Relaxed structures: Fm-3m YP(100) on Fm-3m ThP(100)

1 cell of YP(100) on 1 of ThP(100), with [01-1] along [011]; the film is strained by +3.3% and +3.3% in the plane and −0.7% along its normal. The learned potential PET-MAD placed the film on the substrate, for up to three pairs of terminations. DFT then relaxed up to 6 Å on each side of the interface, with the rest of the substrate held and the rest of the film rigid, and the same atoms of each slab alone.

The interface (9 P, 4 Th and 5 Y atoms), relaxed in r2SCAN+rVV10:
18
Lattice="4.1397 0 0 0 4.1397 0 0 0 36" pbc="T T F"
P 0.01 4.136 6.514
Th 2.078 2.066 6.719
Th 0.003 0.001 9.507
P 2.072 2.07 9.496
P 4.139 0 12.433
Th 2.069 2.07 12.381
Th 4.137 4.139 15.335
P 2.067 2.069 15.358
Y 2.066 2.068 18.246
P 4.136 4.138 18.199
P 2.066 2.068 21.013
Y 4.136 4.137 21.042
Y 2.065 2.068 23.833
P 4.135 4.138 23.833
P 2.061 2.069 26.632
Y 4.136 0 26.664
Y 2.065 2.071 29.36
P 4.136 0 29.48

The strained slab of Fm-3m YP(100) alone (5 P and 5 Y atoms), relaxed in r2SCAN+rVV10:
10
Lattice="4.1397 0 0 0 4.1397 0 0 0 25.6" pbc="T T F"
P 4.139 4.136 7.15
Y 2.069 2.066 7.274
P 2.07 2.066 9.997
Y 0 4.135 9.978
Y 2.07 2.065 12.801
P 0 4.135 12.801
P 2.066 2.066 15.6
Y 0.001 4.137 15.632
Y 2.07 2.068 18.328
P 0.001 4.137 18.448
